Relaxed structures from a DFT study of self-trapped holes (a peroxide at charge +2) in amorphous In-Ga-Zn oxide (In:Ga:Zn = 1:2:1)

They can include metastable forms and reference structures, such as a clean host or a free molecule. Learned potentials proposed many of the starting structures, and made any amorphous part.

A periodic cell (Ga36In18O99Zn18, charge +2), relaxed in r2SCAN:
171
Lattice="12.8631 0 0 0 12.8631 0 0 0 12.8631" pbc="T T T"
In 3.917 1.162 0.146
O 5.233 12.39 0.12
Ga 1.976 6.057 0.343
In 3.079 9.708 0.318
O 3.6 5.136 0.423
O 9.835 5.081 0.402
O 7.216 9.938 0.409
O 12.545 9.858 0.355
Zn 0.201 2.01 0.603
O 6.777 5.021 0.63
O 11.931 7.28 0.607
O 8.317 7.392 0.683
O 2.026 7.88 0.652
Ga 10.22 3.073 0.843
O 12.081 3.886 0.772
O 2.158 2.232 0.927
O 4.789 2.77 1.218
Ga 6.632 3.149 1.185
In 6.222 8.328 1.153
Ga 0.394 8.506 1.336
O 8.45 2.617 1.484
Ga 3.07 3.717 1.609
O 0.135 12.52 1.559
O 11.297 1.763 1.651
In 10.24 6.899 1.797
O 4.697 9.742 1.825
Ga 5.021 11.6 1.765
O 9.845 11.907 1.832
O 1.56 5.031 1.862
O 3.444 12.732 1.947
O 1.96 10.289 2.028
Ga 11.324 0.092 2.341
Ga 12.724 4.524 2.395
Ga 1.718 12.043 2.411
O 6.059 7.169 2.818
Zn 7.072 5.564 2.941
O 10.375 8.713 2.942
O 6.251 12.197 2.924
O 6.643 3.655 3.211
O 11.571 5.759 3.151
O 0.406 8.419 3.159
In 8.26 11.678 3.242
Zn 3.079 1.357 3.338
O 8.877 6.272 3.283
Zn 8.371 2.409 3.441
O 3.295 3.323 3.471
Zn 2.188 9.142 3.594
O 0.152 3.287 3.735
Zn 8.706 8.263 3.797
O 7.306 9.651 3.751
O 1.641 0.228 3.867
O 10.027 3.314 3.969
In 5.313 8.767 3.99
Ga 11.783 9.166 3.981
O 11.496 0.508 4.148
O 3.466 7.836 4.054
O 8.245 0.702 4.23
Ga 11.553 2.357 4.377
Ga 9.892 5.114 4.427
O 4.326 10.652 4.545
In 5.13 3.296 4.63
Zn 5.346 12.386 4.62
Zn 1.795 3.882 4.662
Zn 12.672 6.371 4.84
O 4.367 1.167 4.886
O 12.266 10.767 4.851
O 9.377 10.915 4.924
O 2.931 10.462 4.998
Zn 0.357 12.665 5.115
O 1.589 5.733 5.155
Ga 3.181 6.607 5.35
O 4.561 5.324 5.442
O 8.284 5.034 5.463
O 12.121 8.141 5.547
O 11.135 5.476 5.738
O 8.939 8.176 5.795
O 6.211 8.239 5.942
In 7.745 9.976 5.879
Ga 10.776 11.524 5.948
O 6.685 11.909 5.957
Ga 7.936 0.558 6.055
O 1.992 2.619 6.169
O 7.174 2.304 6.327
O 11.818 2.408 6.284
Ga 3.32 1.345 6.481
In 7.601 6.677 6.471
Zn 0.063 9.64 6.498
O 2.106 12.694 6.629
O 9.668 0.145 6.693
O 4.658 2.993 6.739
Zn 10.578 8.097 6.775
Ga 2.858 10.999 6.828
O 12.264 12.6 6.848
Zn 8.172 3.822 6.953
O 3.439 7.582 6.978
Ga 4.769 4.798 7.211
Ga 0.559 2.753 7.274
O 11.092 10.111 7.26
Ga 11.073 1.122 7.369
Ga 11.151 4.999 7.49
O 4.529 10.656 7.476
In 5.142 8.707 7.645
O 1.478 10.055 7.617
O 6.53 5.145 7.672
Ga 5.943 1.897 7.771
O 4.47 0.636 7.857
O 12.805 4.312 7.945
O 7.165 10.137 7.921
Ga 6.051 11.757 7.913
O 7.191 0.413 7.997
O 9.698 4.028 8.097
O 10.996 6.78 8.18
Ga 0.879 12.595 8.209
O 8.274 6.998 8.417
O 0.808 1.536 8.646
O 3.692 5.311 8.581
Ga 2.822 6.96 8.609
O 1.106 6.553 8.883
Zn 8.797 0.393 9.115
O 10.653 1.409 9.127
Ga 11.195 10.575 9.096
O 2.444 11.934 9.162
O 5.625 2.829 9.313
Zn 12.449 7.504 9.297
Ga 8.399 10.064 9.309
O 9.526 11.526 9.329
O 5.553 7.643 9.361
O 9.932 9.054 9.471
O 12.524 11.865 9.465
In 6.879 6.026 9.636
Ga 9.677 7.217 9.59
Ga 3.995 12.816 9.644
O 3.069 8.383 9.843
O 5.581 11.913 9.783
Zn 4.018 3.838 9.906
In 0.762 4.737 9.872
In 1.712 10.074 9.851
O 12.555 9.314 9.979
In 9.906 3.265 10.08
O 8.165 1.896 10.184
O 2.257 3.483 10.335
O 11.683 4.216 10.546
Zn 11.634 0.541 10.563
Zn 1.655 1.707 10.565
Ga 6.78 3.178 10.695
O 7.326 9.651 10.696
O 8.137 4.539 10.8
O 11.111 6.995 10.829
Ga 4.716 8.355 10.819
O 5.507 4.798 10.906
O 3.5 1.085 10.975
O 8.317 7.088 11.057
O 0.322 0.994 11.74
O 4.576 9.883 11.739
In 6.327 11.222 11.699
O 0.927 5.792 11.758
In 11.509 8.794 11.819
O 1.918 10.805 11.808
O 11.104 12.095 11.916
O 9.96 2.274 12.041
Ga 8.34 1.367 12.052
Ga 8.226 8.762 12.127
In 11.759 5.453 12.215
O 8.194 12.422 12.191
O 6.726 2.285 12.327
O 5.292 7.332 12.323
O 9.769 9.704 12.371
In 0.214 11.772 12.449
Ga 8.297 5.734 12.451
Ga 5.209 5.508 12.573
Ga 9.665 11.491 12.847

A periodic cell (Ga36In18O99Zn18, charge +2), relaxed in HSE06:
171
Lattice="12.8631 0 0 0 12.8631 0 0 0 12.8631" pbc="T T T"
In 3.925 1.159 0.143
O 5.236 12.387 0.114
Ga 1.972 6.05 0.349
In 3.062 9.704 0.306
O 12.551 9.841 0.338
O 3.595 5.131 0.423
O 9.829 5.092 0.396
O 7.186 9.919 0.398
Zn 0.195 2.019 0.574
O 6.767 5.025 0.62
O 11.907 7.279 0.611
O 2.014 7.873 0.649
O 8.311 7.391 0.682
Ga 10.203 3.077 0.836
O 12.061 3.896 0.778
O 2.163 2.228 0.898
In 6.184 8.327 1.133
O 4.795 2.765 1.203
Ga 6.635 3.158 1.179
Ga 0.378 8.489 1.325
O 8.445 2.662 1.514
O 11.291 1.757 1.605
Ga 3.064 3.703 1.594
O 0.129 12.503 1.556
In 10.227 6.894 1.804
O 4.684 9.748 1.809
Ga 5.028 11.596 1.755
O 9.833 11.92 1.835
O 1.553 5.016 1.856
O 3.452 12.736 1.936
O 1.974 10.304 2.01
Ga 11.32 0.107 2.324
Ga 12.715 4.525 2.395
Ga 1.723 12.05 2.393
O 6.057 7.188 2.802
Zn 7.069 5.578 2.93
O 10.382 8.699 2.95
O 6.261 12.183 2.914
O 0.414 8.448 3.143
O 6.615 3.672 3.224
O 11.568 5.76 3.154
Zn 3.088 1.334 3.346
O 8.877 6.271 3.291
In 8.264 11.697 3.259
Zn 8.362 2.425 3.461
O 3.281 3.307 3.454
Zn 2.216 9.145 3.561
O 0.139 3.296 3.739
Zn 8.713 8.275 3.809
O 7.304 9.655 3.776
O 1.644 0.204 3.864
O 10.024 3.321 4.001
In 5.329 8.759 3.998
Ga 11.791 9.161 3.976
O 11.498 0.536 4.122
O 3.482 7.844 4.066
O 8.228 0.71 4.244
Ga 11.551 2.372 4.397
Ga 9.892 5.123 4.443
In 5.091 3.317 4.608
O 4.348 10.63 4.564
Zn 5.365 12.383 4.616
Zn 1.789 3.875 4.662
Zn 12.67 6.367 4.848
O 4.372 1.167 4.886
O 12.237 10.765 4.851
O 9.358 10.93 4.939
O 2.978 10.459 4.994
O 1.592 5.733 5.143
Zn 0.322 12.659 5.079
Ga 3.176 6.607 5.345
O 4.543 5.319 5.439
O 8.299 5.065 5.491
O 12.13 8.145 5.542
O 11.14 5.474 5.751
O 8.934 8.19 5.807
In 7.737 9.98 5.885
O 6.208 8.232 5.959
Ga 10.764 11.508 5.965
O 6.692 11.911 5.967
Ga 7.946 0.551 6.071
O 2.016 2.633 6.192
O 11.841 2.39 6.293
O 7.235 2.289 6.397
Ga 3.333 1.343 6.482
In 7.61 6.695 6.493
Zn 0.057 9.657 6.493
O 2.127 12.691 6.633
O 9.68 0.143 6.703
O 4.706 2.997 6.712
Zn 10.586 8.087 6.766
Ga 2.869 10.996 6.818
O 12.269 12.586 6.835
Zn 8.187 3.845 6.97
O 3.421 7.575 6.979
Ga 4.787 4.795 7.201
Ga 0.574 2.752 7.287
O 11.09 10.1 7.266
Ga 11.095 1.108 7.375
Ga 11.163 5.006 7.506
O 4.534 10.645 7.48
In 5.115 8.694 7.636
O 1.482 10.068 7.607
O 6.531 5.177 7.677
Ga 5.96 1.889 7.782
O 4.463 0.662 7.872
O 7.187 10.138 7.921
Ga 6.062 11.732 7.929
O 7.18 0.384 8.019
O 12.808 4.302 7.962
O 9.718 4.038 8.115
O 11.002 6.787 8.188
Ga 0.892 12.582 8.191
O 8.284 6.99 8.431
O 0.8 1.516 8.637
O 3.707 5.315 8.564
Ga 2.811 6.944 8.606
O 1.108 6.533 8.925
Zn 8.81 0.396 9.095
O 10.661 1.409 9.126
Ga 11.199 10.567 9.095
O 2.442 11.928 9.168
O 5.637 2.844 9.308
Zn 12.451 7.498 9.318
Ga 8.409 10.073 9.316
O 9.542 11.524 9.326
O 5.557 7.665 9.358
O 12.528 11.853 9.438
O 9.935 9.059 9.489
In 6.875 6.044 9.638
Ga 9.679 7.225 9.599
Ga 3.993 12.812 9.639
O 3.06 8.38 9.827
In 1.708 10.075 9.845
O 5.564 11.893 9.787
Zn 4.018 3.85 9.893
In 0.75 4.721 9.895
O 12.556 9.314 9.986
In 9.909 3.265 10.08
O 8.169 1.906 10.168
O 2.252 3.471 10.302
Zn 11.652 0.512 10.543
Zn 1.669 1.691 10.559
O 11.671 4.228 10.558
Ga 6.787 3.195 10.688
O 7.343 9.671 10.703
O 8.132 4.555 10.79
O 11.107 7.004 10.841
Ga 4.694 8.349 10.811
O 5.507 4.812 10.899
O 3.507 1.069 10.981
O 8.309 7.097 11.061
O 0.328 0.976 11.731
O 4.56 9.869 11.741
In 6.312 11.21 11.697
O 0.915 5.765 11.778
In 11.489 8.802 11.818
O 1.897 10.79 11.801
O 11.109 12.08 11.915
Ga 8.331 1.36 12.017
O 9.929 2.29 12.038
Ga 8.221 8.765 12.136
In 11.747 5.459 12.223
O 8.192 12.421 12.185
O 6.745 2.303 12.319
O 5.266 7.327 12.317
Ga 8.293 5.743 12.449
O 9.762 9.707 12.392
In 0.209 11.761 12.456
Ga 5.2 5.505 12.566
Ga 9.663 11.499 12.847

A periodic cell (Ga36In18O99Zn18, charge +1, net moment 1 μB), relaxed in r2SCAN:
171
Lattice="12.8631 0 0 0 12.8631 0 0 0 12.8631" pbc="T T T"
In 3.923 1.194 0.131
O 5.252 12.424 0.095
Ga 1.971 6.044 0.346
O 3.6 5.135 0.434
O 9.833 5.097 0.391
In 3.104 9.681 0.38
O 7.204 9.936 0.408
O 12.501 9.873 0.379
Zn 0.214 2.034 0.526
O 6.774 5.035 0.629
O 11.921 7.277 0.578
O 2.008 7.867 0.626
O 8.305 7.405 0.687
Ga 10.214 3.084 0.836
O 12.078 3.903 0.769
O 2.162 2.25 0.906
O 4.805 2.78 1.234
Ga 6.649 3.171 1.198
In 6.254 8.334 1.227
Ga 0.384 8.51 1.317
O 11.315 1.741 1.544
O 8.461 2.659 1.526
Ga 3.071 3.716 1.619
O 0.162 12.504 1.571
Ga 5.055 11.651 1.741
In 10.233 6.906 1.791
O 9.845 11.913 1.835
O 1.559 5.035 1.874
O 4.724 9.795 1.876
O 3.438 12.724 1.906
O 1.947 10.216 2.083
Ga 11.336 0.107 2.307
Ga 12.721 4.526 2.397
Ga 1.741 11.989 2.396
O 6.094 7.254 2.94
O 10.31 8.712 2.932
O 6.277 12.269 2.895
Zn 7.038 5.598 3.041
O 11.556 5.759 3.14
O 0.314 8.334 3.12
O 6.635 3.685 3.235
O 8.87 6.278 3.277
In 8.268 11.698 3.261
Zn 3.08 1.325 3.35
Zn 8.372 2.427 3.476
O 3.273 3.304 3.469
O 0.158 3.303 3.745
Zn 2.065 9.078 3.684
Zn 8.638 8.265 3.793
O 7.281 9.704 3.751
O 1.72 0.104 3.901
O 10.035 3.337 3.98
O 3.469 7.856 4.044
In 5.229 8.956 4.036
Ga 11.733 9.165 3.955
O 11.509 0.57 4.091
O 8.282 0.715 4.257
Ga 11.558 2.39 4.412
Ga 9.903 5.143 4.423
In 5.108 3.293 4.625
Zn 5.345 12.33 4.6
Zn 1.802 3.906 4.682
O 12.108 10.814 4.718
Zn 12.685 6.427 4.808
O 4.248 10.733 4.775
O 4.415 1.179 4.854
O 9.319 10.933 4.974
Zn 0.292 12.614 5
O 1.597 5.765 5.142
Ga 3.19 6.643 5.367
O 1.833 9.812 5.438
O 8.289 5.07 5.462
O 4.533 5.319 5.452
O 12.134 8.185 5.538
O 11.162 5.494 5.725
O 8.936 8.189 5.798
In 7.706 9.976 5.895
O 6.184 8.277 5.966
Ga 10.766 11.493 5.95
O 6.685 11.926 5.973
Ga 7.98 0.543 6.083
O 2.044 2.605 6.156
O 11.839 2.388 6.29
Ga 3.061 10.91 6.281
O 7.249 2.304 6.358
Zn 0.207 9.717 6.427
Ga 3.367 1.3 6.458
In 7.579 6.707 6.474
O 2.289 12.607 6.569
O 9.723 0.137 6.721
O 4.704 2.985 6.734
Zn 10.605 8.111 6.759
O 12.308 12.539 6.76
Zn 8.202 3.852 6.948
O 3.451 7.576 7.015
Ga 4.766 4.788 7.221
O 11.207 10.077 7.238
Ga 0.602 2.714 7.258
Ga 11.189 1.059 7.399
Ga 11.189 5.005 7.477
O 4.422 10.659 7.573
O 6.527 5.169 7.66
In 5.132 8.745 7.693
Ga 5.999 1.903 7.769
O 1.369 10.431 7.794
O 4.536 0.636 7.863
O 12.833 4.283 7.918
O 7.134 10.139 7.938
Ga 6 11.769 7.895
O 7.214 0.392 8.005
O 9.717 4.072 8.099
Ga 0.974 12.384 8.086
O 11.026 6.786 8.169
O 8.273 6.993 8.421
O 0.745 1.382 8.51
O 3.714 5.298 8.613
Ga 2.843 6.944 8.645
O 1.121 6.537 8.907
Zn 8.834 0.39 9.086
O 10.663 1.413 9.123
Ga 11.227 10.553 9.081
O 5.664 2.864 9.29
Zn 12.474 7.519 9.3
Ga 8.399 10.069 9.301
O 9.543 11.509 9.302
O 5.548 7.642 9.397
O 9.935 9.049 9.422
O 12.478 11.883 9.432
O 2.358 12.166 9.462
In 6.871 6.02 9.633
Ga 9.688 7.212 9.57
Ga 4.048 12.861 9.652
O 5.597 11.907 9.792
Zn 4.001 3.766 9.913
In 0.764 4.697 9.856
O 3.068 8.389 9.869
In 1.766 10.136 9.899
O 12.58 9.315 10.018
O 2.209 3.339 10.108
In 9.905 3.263 10.059
O 8.165 1.893 10.166
Zn 1.693 1.513 10.385
Zn 11.679 0.513 10.52
O 11.677 4.222 10.53
Ga 6.78 3.184 10.702
O 7.329 9.653 10.691
O 8.124 4.55 10.792
O 11.112 6.998 10.815
O 3.642 1.229 10.946
O 5.477 4.787 10.917
Ga 4.713 8.355 10.857
O 8.32 7.093 11.059
O 0.376 0.973 11.702
In 6.332 11.222 11.694
O 0.949 5.713 11.758
In 11.501 8.801 11.815
O 4.57 9.89 11.769
O 1.917 10.767 11.89
O 11.104 12.142 11.945
Ga 8.345 1.361 12.018
O 9.931 2.316 12.03
Ga 8.213 8.763 12.124
In 11.756 5.457 12.198
O 8.197 12.421 12.184
O 6.752 2.3 12.338
O 9.756 9.718 12.341
O 5.284 7.347 12.378
Ga 8.289 5.744 12.451
In 0.21 11.776 12.456
Ga 5.207 5.516 12.578
Ga 9.669 11.498 12.85

A periodic cell (Ga36In18O99Zn18, charge +1, net moment 1 μB), relaxed in HSE06:
171
Lattice="12.8631 0 0 0 12.8631 0 0 0 12.8631" pbc="T T T"
In 3.923 1.178 0.121
O 5.237 12.406 0.078
O 3.598 5.134 0.437
O 9.826 5.104 0.381
Ga 1.969 6.04 0.358
In 3.107 9.669 0.414
O 7.181 9.918 0.376
O 12.509 9.856 0.396
Zn 0.209 2.043 0.506
O 6.765 5.035 0.62
O 11.911 7.274 0.6
O 2.004 7.863 0.632
O 8.299 7.398 0.672
Ga 10.203 3.084 0.829
O 12.058 3.91 0.782
O 2.165 2.245 0.868
O 4.805 2.769 1.204
Ga 6.647 3.171 1.185
In 6.246 8.325 1.191
Ga 0.39 8.501 1.34
O 11.311 1.729 1.499
O 8.457 2.693 1.542
Ga 3.066 3.697 1.599
O 0.174 12.497 1.606
Ga 5.072 11.652 1.737
In 10.217 6.885 1.795
O 4.745 9.801 1.846
O 9.852 11.929 1.823
O 1.553 5.015 1.865
O 3.453 12.733 1.909
O 1.973 10.213 2.111
Ga 11.338 0.122 2.303
Ga 12.713 4.528 2.402
Ga 1.768 11.98 2.405
O 6.341 12.308 2.815
O 6.103 7.269 2.905
O 10.273 8.7 2.897
Zn 7.035 5.601 2.995
O 11.549 5.756 3.142
O 0.31 8.373 3.139
O 6.604 3.693 3.238
O 8.867 6.256 3.281
In 8.292 11.719 3.256
Zn 3.083 1.3 3.375
O 3.258 3.285 3.45
Zn 8.367 2.44 3.485
O 7.272 9.719 3.748
O 0.151 3.309 3.751
Zn 8.612 8.259 3.781
Zn 2.044 9.131 3.78
O 1.744 0.05 3.936
Ga 11.682 9.15 3.927
O 10.032 3.334 4.013
In 5.24 8.961 3.995
O 11.514 0.599 4.076
O 3.479 7.895 4.07
O 8.262 0.728 4.271
Ga 11.562 2.409 4.441
Ga 9.9 5.141 4.446
Zn 5.469 12.418 4.543
In 5.071 3.321 4.605
O 4.343 10.82 4.605
Zn 1.8 3.906 4.682
O 12.047 10.801 4.699
Zn 12.671 6.414 4.821
O 4.426 1.198 4.861
O 9.289 10.956 4.963
Zn 0.248 12.577 4.963
O 1.599 5.771 5.128
Ga 3.189 6.653 5.35
O 4.51 5.312 5.446
O 8.309 5.099 5.503
O 12.043 8.155 5.497
O 1.871 9.899 5.551
O 11.186 5.432 5.736
O 8.901 8.198 5.784
In 7.688 9.985 5.875
O 6.168 8.281 5.959
Ga 10.735 11.467 5.966
O 6.712 11.951 5.975
Ga 8.001 0.549 6.102
Ga 3.208 11.012 6.055
O 2.068 2.615 6.179
O 11.875 2.362 6.31
Zn 0.14 9.684 6.321
O 7.314 2.295 6.441
Ga 3.392 1.316 6.478
In 7.568 6.729 6.484
O 2.341 12.587 6.596
O 9.738 0.13 6.729
O 4.753 2.994 6.717
Zn 10.563 8.128 6.771
O 12.337 12.521 6.76
Zn 8.229 3.879 6.976
O 3.433 7.556 7.019
Ga 4.774 4.792 7.21
O 11.081 10.08 7.237
Ga 0.625 2.707 7.281
Ga 11.215 1.028 7.398
O 4.459 10.666 7.442
Ga 11.212 5.011 7.499
O 6.514 5.211 7.666
In 5.088 8.742 7.659
Ga 6.022 1.897 7.795
O 4.533 0.668 7.887
O 7.161 10.145 7.918
O 1.033 10.329 7.948
Ga 6.02 11.749 7.892
O 7.207 0.368 8.04
O 12.844 4.262 7.955
O 9.751 4.074 8.128
Ga 1.028 12.396 8.077
O 11.032 6.797 8.176
O 8.287 6.983 8.42
O 0.821 1.374 8.529
O 3.708 5.295 8.593
Ga 2.82 6.928 8.638
O 1.11 6.527 8.944
Zn 8.851 0.387 9.077
O 10.703 1.393 9.123
Ga 11.212 10.527 9.069
O 5.676 2.878 9.298
Zn 12.467 7.525 9.333
Ga 8.405 10.078 9.293
O 9.557 11.509 9.335
O 5.539 7.677 9.373
O 12.51 11.829 9.384
O 2.397 12.034 9.399
O 9.93 9.047 9.451
In 6.864 6.054 9.629
Ga 9.689 7.213 9.578
Ga 4.027 12.822 9.639
O 5.562 11.851 9.773
Zn 4.014 3.795 9.904
In 0.762 4.696 9.89
O 3.051 8.383 9.86
In 1.772 10.113 10.011
O 8.186 1.91 10.147
In 9.931 3.253 10.063
O 12.573 9.309 10.086
O 2.227 3.381 10.187
Zn 1.703 1.558 10.433
Zn 11.704 0.468 10.51
O 11.686 4.215 10.56
Ga 6.804 3.211 10.692
O 7.339 9.669 10.682
O 8.131 4.57 10.78
O 11.096 6.997 10.838
Ga 4.696 8.351 10.844
O 3.611 1.163 10.949
O 5.491 4.818 10.907
O 8.303 7.102 11.051
O 0.372 0.946 11.7
In 6.306 11.202 11.681
O 0.933 5.72 11.78
O 4.533 9.874 11.764
In 11.485 8.792 11.852
O 11.122 12.105 11.931
Ga 8.339 1.357 11.987
O 9.912 2.32 12.029
O 1.919 10.792 11.96
Ga 8.213 8.767 12.11
In 11.75 5.462 12.213
O 8.196 12.422 12.172
O 6.771 2.317 12.321
Ga 8.286 5.747 12.438
O 5.265 7.344 12.363
O 9.751 9.717 12.363
In 0.202 11.767 12.513
Ga 5.199 5.516 12.572
Ga 9.666 11.504 12.837

A periodic cell (Ga36In18O99Zn18), relaxed in r2SCAN:
171
Lattice="12.8631 0 0 0 12.8631 0 0 0 12.8631" pbc="T T T"
In 3.98 1.213 0.149
O 5.259 12.408 0.098
O 12.544 9.838 0.327
O 9.846 5.101 0.38
Ga 1.986 6.029 0.354
In 3.105 9.689 0.371
O 7.211 9.929 0.413
O 3.618 5.133 0.461
Zn 0.221 1.978 0.558
O 6.788 5.026 0.636
O 11.941 7.253 0.556
O 2.017 7.858 0.585
O 8.29 7.393 0.692
O 12.069 3.878 0.792
O 2.182 2.26 0.875
Ga 10.232 3.048 0.858
Ga 6.677 3.167 1.214
In 6.252 8.335 1.232
O 4.83 2.788 1.268
Ga 0.395 8.484 1.301
O 11.32 1.68 1.527
O 0.172 12.51 1.54
O 8.48 2.663 1.553
Ga 3.074 3.713 1.629
In 10.239 6.884 1.775
Ga 5.07 11.644 1.753
O 9.854 11.895 1.837
O 1.561 5.031 1.883
O 4.725 9.794 1.88
O 3.48 12.752 1.92
O 1.964 10.264 2.046
Ga 11.358 0.065 2.363
Ga 12.722 4.514 2.409
Ga 1.764 12.039 2.371
O 6.018 7.225 2.918
O 10.315 8.663 2.921
O 6.295 12.264 2.901
Zn 7.036 5.613 3.001
O 11.566 5.763 3.133
O 0.342 8.344 3.101
O 6.656 3.697 3.244
O 8.865 6.262 3.268
In 8.28 11.692 3.265
Zn 3.117 1.335 3.379
Zn 8.407 2.426 3.504
O 3.286 3.323 3.476
Zn 2.029 9.223 3.746
O 7.273 9.667 3.744
O 1.661 0.221 3.83
O 0.172 3.303 3.756
Zn 8.652 8.258 3.796
Ga 11.747 9.154 3.929
O 10.075 3.335 3.964
In 5.209 8.948 4.038
O 11.512 0.553 4.117
O 3.397 7.947 4.134
O 8.293 0.712 4.265
Ga 11.588 2.349 4.433
Ga 9.908 5.132 4.415
O 11.891 10.881 4.457
In 5.122 3.329 4.614
Zn 5.372 12.332 4.62
Zn 1.808 3.913 4.681
Zn 12.686 6.436 4.794
O 4.288 10.729 4.81
O 4.451 1.2 4.856
O 9.237 10.985 5.026
Zn 0.451 12.264 4.972
O 1.588 5.767 5.154
O 1.594 10.349 5.244
Ga 3.169 6.66 5.386
O 8.309 5.067 5.474
O 4.517 5.343 5.475
O 12.181 8.205 5.528
O 11.154 5.522 5.716
O 8.934 8.192 5.795
In 7.669 9.966 5.902
Ga 10.777 11.526 5.885
O 6.17 8.261 5.984
O 6.702 11.941 5.998
Ga 8.071 0.513 6.102
O 2.117 2.685 6.208
O 11.846 2.406 6.288
Ga 3.043 10.947 6.266
O 7.344 2.285 6.384
Ga 3.426 1.356 6.474
In 7.591 6.707 6.481
Zn 0.261 9.677 6.51
O 2.349 12.684 6.601
O 4.781 2.998 6.716
Zn 10.626 8.149 6.726
O 12.373 12.419 6.685
O 9.823 0.165 6.752
Zn 8.255 3.851 6.957
O 3.4 7.606 7.041
Ga 0.616 2.77 7.219
Ga 4.778 4.791 7.237
O 11.188 10.079 7.2
Ga 11.399 1.014 7.459
Ga 11.194 5.032 7.465
O 4.419 10.683 7.578
O 6.539 5.182 7.662
In 5.109 8.762 7.701
Ga 6.085 1.902 7.763
O 1.514 10.422 7.83
O 4.598 0.67 7.869
O 12.841 4.332 7.895
Ga 6.006 11.779 7.904
O 7.256 0.37 8.029
O 7.124 10.129 7.956
Ga 1.009 12.376 8.047
O 9.727 4.131 8.139
O 11.045 6.819 8.147
O 0.443 1.345 8.367
O 8.282 6.998 8.428
O 3.742 5.295 8.644
Ga 2.862 6.937 8.687
Zn 8.9 0.393 9.043
O 1.156 6.504 8.992
Ga 11.232 10.546 9.039
O 10.654 1.397 9.14
O 5.712 2.881 9.26
Zn 12.502 7.508 9.282
Ga 8.411 10.06 9.301
O 9.557 11.493 9.308
O 5.553 7.637 9.394
O 12.505 11.858 9.403
O 9.952 9.043 9.461
O 2.334 12.414 9.51
In 6.874 6.012 9.635
Ga 9.71 7.204 9.559
Ga 4.093 0.105 9.663
O 2.178 3.171 9.763
In 0.783 4.627 9.848
O 5.581 11.921 9.808
Zn 3.989 3.663 9.895
O 3.081 8.396 9.895
In 1.786 10.196 9.886
O 12.6 9.305 9.991
In 9.92 3.241 10.06
O 8.166 1.891 10.168
Zn 1.722 1.412 10.393
Zn 11.688 0.489 10.508
O 11.705 4.172 10.541
Ga 6.781 3.175 10.714
O 7.343 9.649 10.698
O 8.111 4.553 10.8
O 11.139 6.962 10.8
O 5.448 4.738 10.929
Ga 4.723 8.342 10.864
O 3.77 1.376 10.966
O 8.343 7.092 11.06
O 0.383 0.958 11.697
In 6.343 11.216 11.694
O 0.997 5.573 11.775
In 11.502 8.788 11.774
O 4.595 9.872 11.789
O 1.958 10.812 11.858
O 11.112 12.099 11.917
Ga 8.354 1.343 12.001
O 9.926 2.315 12.041
Ga 8.222 8.754 12.131
In 11.779 5.423 12.195
O 8.21 12.406 12.191
O 6.766 2.286 12.355
Ga 8.299 5.739 12.446
O 5.308 7.325 12.369
O 9.773 9.69 12.383
In 0.214 11.755 12.448
Ga 5.219 5.495 12.581
Ga 9.686 11.484 12.858
